Relaxed structures from a DFT study of the aqueous equilibrium [NbOF(OH)2(H2O)2] ⇌ [NbOF(OH)3(H2O)]⁻ + H⁺

They can include metastable forms and fragments. Learned potentials proposed many of the starting structures.

A dissolved species (1 F, 6 H, 1 Nb and 5 O atoms, singlet), relaxed in B3LYP-D4 in a continuum of water:
13
pbc="F F F"
Nb 0.702 -0.545 0.155
F -0.671 -1.949 0.022
O 1.132 1.349 -0.081
O 2.096 -1.332 -0.505
O 1.057 -0.784 2.045
O -1.32 0.576 0.91
O -0.274 -0.197 -1.887
H 1.971 1.586 -0.506
H 0.434 -0.412 2.69
H -2.172 0.155 0.71
H -1.424 1.508 0.66
H -0.435 0.726 -2.142
H -1.096 -0.682 -2.07

A dissolved species (1 F, 4 H, 1 Nb and 4 O atoms, singlet), relaxed in B3LYP-D4 in a continuum of water:
10
pbc="F F F"
Nb 0.395 -0.512 0.399
F 1.321 -1.421 1.831
O -1.2 -0.164 1.428
O 0.289 -1.794 -0.758
O 1.762 0.827 0.145
O -0.63 0.77 -1.207
H -2.017 -0.673 1.296
H 2.345 0.831 -0.633
H -0.779 1.702 -0.977
H -1.487 0.435 -1.524

A dissolved species (1 F, 2 H, 1 Nb and 3 O atoms, singlet), relaxed in B3LYP-D4 in a continuum of water:
7
pbc="F F F"
Nb 0.278 -0.198 0.119
F 1.23 -1.409 1.255
O -0.263 1.354 1.077
O 1.326 0.272 -1.162
O -1.264 -1.032 -0.622
H 0.068 2.251 0.899
H -1.376 -1.238 -1.565

A dissolved species (1 F, 6 H, 1 Nb and 5 O atoms, singlet), relaxed in B3LYP-D4 in a continuum of water:
13
pbc="F F F"
Nb 0.384 0.92 -0.111
F 0.372 2.171 1.368
O -1.548 0.991 -0.472
O 1.053 1.919 -1.361
O 1.951 -0.095 0.471
O -0.661 -0.563 1.534
O 0.165 -0.895 -1.45
H -1.83 1.569 -1.199
H 1.931 -0.929 0.963
H -1.583 -0.797 1.34
H -0.228 -1.395 1.784
H 0.728 -1.666 -1.27
H -0.735 -1.23 -1.596

A dissolved species with 12 outer waters (1 F, 30 H, 1 Nb and 17 O atoms, singlet), relaxed in B3LYP-D4 in a continuum of water:
49
pbc="F F F"
Nb 0.448 -0.579 1.283
F -0.918 -2.01 1.303
O 1.133 1.219 0.821
O 1.873 -1.56 0.995
O 0.504 -0.379 3.173
O -1.674 0.63 1.265
O -0.154 -0.546 -0.838
H 0.518 1.854 0.378
H 0.158 0.359 3.754
H -2.393 0.094 0.83
H -1.555 1.415 0.68
H 0.484 -0.238 -1.543
H -0.833 -1.138 -1.253
O -0.74 -4.138 -0.447
H 0.202 -4.008 -0.703
H -0.847 -3.529 0.311
O -3.592 -0.826 0.032
H -4.249 -0.274 -0.418
H -3.134 -1.321 -0.687
O -0.423 2.194 -3.005
H -1.19 1.793 -3.442
H 0.268 1.492 -3.004
O 3.319 1.19 -0.803
H 2.574 1.25 -0.151
H 3.627 2.101 -0.919
O -0.226 1.738 4.628
H -1.135 1.914 4.286
H 0.374 2.309 4.094
O 1.648 2.914 2.961
H 1.514 2.307 2.194
H 1.506 3.803 2.603
O -0.847 2.687 -0.368
H -0.748 2.546 -1.346
H -0.968 3.638 -0.236
O -2.742 1.867 3.503
H -3.067 2.731 3.208
H -2.419 1.422 2.683
O -2.029 -2.198 -1.817
H -1.624 -3.035 -1.47
H -2.146 -2.314 -2.772
O 1.916 -3.438 -0.992
H 1.985 -2.765 -0.268
H 2.589 -4.106 -0.79
O 1.556 0.285 -2.691
H 2.29 0.614 -2.116
H 1.846 -0.59 -3.053
O 2.153 -2.254 -3.467
H 3.05 -2.411 -3.798
H 2.119 -2.711 -2.59

A dissolved species with 12 outer waters (1 F, 30 H, 1 Nb and 17 O atoms, singlet), relaxed in B3LYP-D4 in a continuum of water:
49
pbc="F F F"
Nb 1.192 -0.486 0.446
F -0.122 -1.829 1.04
O 1.764 1.198 -0.361
O 2.367 -1.597 -0.275
O 1.888 -0.206 2.193
O -0.64 0.863 1.043
O -0.128 -0.675 -1.359
H 2.053 1.299 -1.298
H 1.384 0.21 2.957
H -1.485 0.377 1.204
H -0.87 1.586 0.412
H -0.254 0.109 -1.952
H -1.017 -1.1 -1.229
O 3.167 -1.273 -2.89
H 2.891 -1.442 -1.956
H 2.601 -1.849 -3.425
O 0.502 0.859 4.185
H -0.361 0.392 4.103
H 0.351 1.784 3.873
O 2.412 1.319 -3.034
H 3.111 1.886 -3.393
H 2.739 0.382 -3.098
O 0.334 3.46 3.276
H 0.599 3.515 2.321
H -0.557 3.839 3.309
O 1.402 -4.072 -1.086
H 1.757 -3.194 -0.808
H 1.686 -4.175 -2.006
O 1.075 3.64 0.638
H 0.214 3.664 0.174
H 1.43 2.764 0.342
O -2.932 -0.586 1.409
H -3.769 -0.107 1.315
H -2.848 -1.151 0.601
O -1.311 -4.404 -0.841
H -1.443 -4.861 0.003
H -0.332 -4.273 -0.912
O -1.238 2.86 -0.763
H -0.963 2.465 -1.624
H -2.159 3.137 -0.875
O -1.777 -0.715 3.961
H -2.482 -0.546 4.603
H -2.223 -0.716 3.086
O -0.287 1.507 -2.958
H -0.734 1.429 -3.815
H 0.682 1.544 -3.149
O -2.454 -1.968 -0.909
H -2.091 -2.896 -0.869
H -3.126 -1.971 -1.606

A dissolved species (1 F, 3 H, 1 Nb and 4 O atoms, charge -1, singlet), relaxed in B3LYP-D4 in a continuum of water:
9
pbc="F F F"
Nb 0.151 -0.402 -0.113
F 0.129 -0.888 1.823
O 0.015 0.768 -1.695
O 0.949 -1.787 -0.816
O -1.776 -0.814 -0.096
O 1.487 0.932 0.564
H 1.74 0.813 1.492
H -2.393 -0.303 0.451
H -0.303 1.68 -1.61

A dissolved species (1 F, 5 H, 1 Nb and 5 O atoms, charge -1, singlet), relaxed in B3LYP-D4 in a continuum of water:
12
pbc="F F F"
Nb 0.19 -0.143 -0.456
F -1.373 1.255 -0.389
O 1.283 1.468 0.001
O -0.122 -0.016 1.899
O 0.177 -0.006 -2.407
O 1.479 -1.316 -0.2
O -1.317 -1.428 -0.188
H 0.809 -0.527 -2.925
H -0.367 -0.86 2.312
H 0.658 0.297 2.385
H -2.191 -1.014 -0.121
H 0.773 2.288 0.088

A dissolved species (1 F, 1 H, 1 Nb and 3 O atoms, charge -1, singlet), relaxed in B3LYP-D4 in a continuum of water:
6
pbc="F F F"
Nb 0.175 -0.32 -0.243
F 1.943 -0.817 0.41
O -0.862 0.644 1.108
O -0.724 -1.788 -0.672
O 0.351 0.667 -1.703
H -0.883 1.614 1.101

A dissolved species (1 F, 3 H, 1 Nb and 4 O atoms, charge -1, singlet), relaxed in B3LYP-D4 in a continuum of water:
9
pbc="F F F"
Nb -0.507 -0.099 -0.068
F -2.019 1.011 0.558
O -1.329 -1.43 -0.851
O -0.223 1.444 -1.302
O -0.263 -0.396 1.893
O 1.344 -0.691 -0.375
H 0.471 1.35 -1.972
H 0.433 -1.015 2.158
H 2.093 -0.174 -0.042

A dissolved species (1 F, 5 H, 1 Nb and 5 O atoms, charge -1, singlet), relaxed in B3LYP-D4 in a continuum of water:
12
pbc="F F F"
Nb -0.09 0.903 0.279
F -2.068 0.666 0.449
O 0.096 -0.01 2.038
O -0.334 1.133 -1.677
O 1.806 0.363 -0.141
O 0.068 2.571 0.789
O -0.473 -1.518 -0.371
H -0.426 0.36 -2.253
H 0.077 -0.978 2.069
H -1.264 -1.685 -0.908
H 0.261 -1.888 -0.886
H 2.347 0.084 0.612

A dissolved species (1 F, 3 H, 1 Nb and 4 O atoms, charge -1, singlet), relaxed in B3LYP-D4 in a continuum of water:
9
pbc="F F F"
Nb -0.236 0.158 0.038
F -0.926 0.933 1.744
O 0.921 -0.914 -1.134
O 1.247 1.446 0.382
O -0.886 -1.554 0.833
O -1.391 0.816 -1.094
H 0.775 -0.935 -2.092
H 1.899 1.548 -0.327
H -1.404 -1.498 1.65

A dissolved species (1 F, 5 H, 1 Nb and 5 O atoms, charge -1, singlet), relaxed in B3LYP-D4 in a continuum of water:
12
pbc="F F F"
Nb -0.167 -0.094 -0.263
F -1.403 -0.327 -1.785
O -1.148 1.56 0.276
O 0.37 -1.932 -0.824
O 0.887 1.035 -1.497
O -1.194 -0.948 1.202
O 1.377 0.036 0.95
H 2.243 0.335 0.636
H 0.988 -2.408 -0.251
H 1.587 1.646 -1.225
H -1.911 1.548 0.872
H -1.63 -0.453 1.91

A dissolved species (1 F, 3 H, 1 Nb and 4 O atoms, charge -1, singlet), relaxed in B3LYP-D4 in a continuum of water:
9
pbc="F F F"
Nb 0.322 -0.309 0.039
F 1.108 -1.726 1.19
O 1.026 0.882 1.478
O -1.182 -1.613 -0.096
O -0.897 1.137 -0.524
O 1.383 -0.383 -1.346
H -0.779 1.551 -1.392
H -1.912 -1.375 -0.686
H 0.932 1.836 1.338

A dissolved species (1 F, 5 H, 1 Nb and 5 O atoms, charge -1, singlet), relaxed in B3LYP-D4 in a continuum of water:
12
pbc="F F F"
Nb -0.109 -0.267 -0.056
F -0.863 -2.025 0.485
O 0.623 1.359 -0.909
O 1.709 -0.944 0.222
O -1.849 0.617 0.048
O 0.098 0.288 1.878
O -0.401 -1.051 -1.868
H 1.543 1.357 -1.212
H 2.284 -0.726 0.969
H -2.221 1.173 0.747
H -0.639 0.721 2.331
H -0.175 -0.504 -2.635

A dissolved species with 12 outer waters (1 F, 29 H, 1 Nb and 17 O atoms, charge -1, singlet), relaxed in B3LYP-D4 in a continuum of water:
48
pbc="F F F"
Nb -1.193 0.747 1.093
F -2.888 -0.299 0.757
O -0.974 -0.465 2.693
O -1.298 1.29 -0.799
O 0.776 1.212 1.193
O -1.857 2.147 1.893
O -0.262 -1.301 -0.007
H -1.259 0.614 -1.512
H -0.921 -1.429 2.564
H -0.523 -1.263 -0.965
H 0.726 -1.244 -0.001
H 1.11 1.318 2.105
O 1.175 -0.742 -4.065
H 1.6 -1.595 -4.24
H 1.786 -0.277 -3.441
O -3.408 -2.863 0.087
H -2.686 -3.268 0.611
H -3.303 -1.907 0.292
O -0.461 3.62 -1.85
H -0.82 4.357 -1.333
H -0.868 2.803 -1.456
O -1.079 -3.257 1.652
H -0.69 -2.667 0.959
H -0.454 -3.99 1.755
O 1.907 2.636 -0.82
H 1.138 3.096 -1.233
H 1.515 2.155 -0.045
O 3.932 4.312 -0.011
H 3.206 3.707 -0.302
H 4.731 3.766 -0.043
O 1.155 0.676 4.031
H 0.405 0.153 3.657
H 1.881 0.042 4.122
O 2.815 0.533 -2.257
H 2.489 1.362 -1.812
H 3.709 0.739 -2.572
O -2.877 -2.946 -2.602
H -2.48 -3.805 -2.811
H -3.061 -2.978 -1.628
O 2.4 -0.766 0.206
H 1.952 0.009 0.624
H 2.665 -0.43 -0.678
O -1.09 -0.867 -2.532
H -1.7 -1.625 -2.703
H -0.327 -0.922 -3.156
O -2.539 0.077 4.872
H -2.083 -0.334 5.62
H -1.97 -0.131 4.089

A dissolved species with 12 outer waters (1 F, 29 H, 1 Nb and 17 O atoms, charge -1, singlet), relaxed in B3LYP-D4 in a continuum of water:
48
pbc="F F F"
Nb 0.329 -0.536 1.235
F -1.658 -0.62 1.387
O 0.398 -1.617 2.927
O -0.075 -0.042 -0.696
O 2.152 -0.997 0.678
O 0.606 1.041 1.972
O -0.145 -2.761 0.39
H -1.021 -0.003 -0.964
H 0.148 -2.551 2.862
H -0.941 -2.747 -0.206
H 0.604 -3.06 -0.173
H 2.93 -0.443 0.942
O -0.606 3.215 0.71
H -0.155 3.088 -0.156
H -0.203 2.509 1.265
O 0.754 2.37 -1.588
H 0.305 2.503 -2.436
H 0.488 1.457 -1.297
O -3.143 2.26 0.134
H -3.617 2.999 -0.308
H -2.248 2.618 0.354
O -2.322 -2.647 -1.246
H -1.922 -2.818 -2.132
H -2.553 -1.694 -1.268
O 0.951 -1.314 -2.814
H 0.597 -0.8 -2.032
H 1.392 -0.668 -3.385
O 2.245 -3.073 -1.061
H 1.902 -2.577 -1.835
H 2.405 -2.347 -0.408
O -2.747 0.148 -1.485
H -2.835 0.453 -2.4
H -2.949 0.941 -0.914
O 2.778 1.376 3.658
H 2.697 0.516 4.135
H 1.967 1.391 3.101
O -1.003 -3.019 -3.652
H -1.482 -2.649 -4.408
H -0.287 -2.365 -3.453
O 2.328 -1.14 4.751
H 3.066 -1.736 4.556
H 1.627 -1.372 4.085
O 4.271 0.511 1.534
H 3.821 0.901 2.328
H 4.456 1.266 0.955
O -4.549 4.3 -1.167
H -4.731 5.054 -0.583
H -4.029 4.679 -1.893
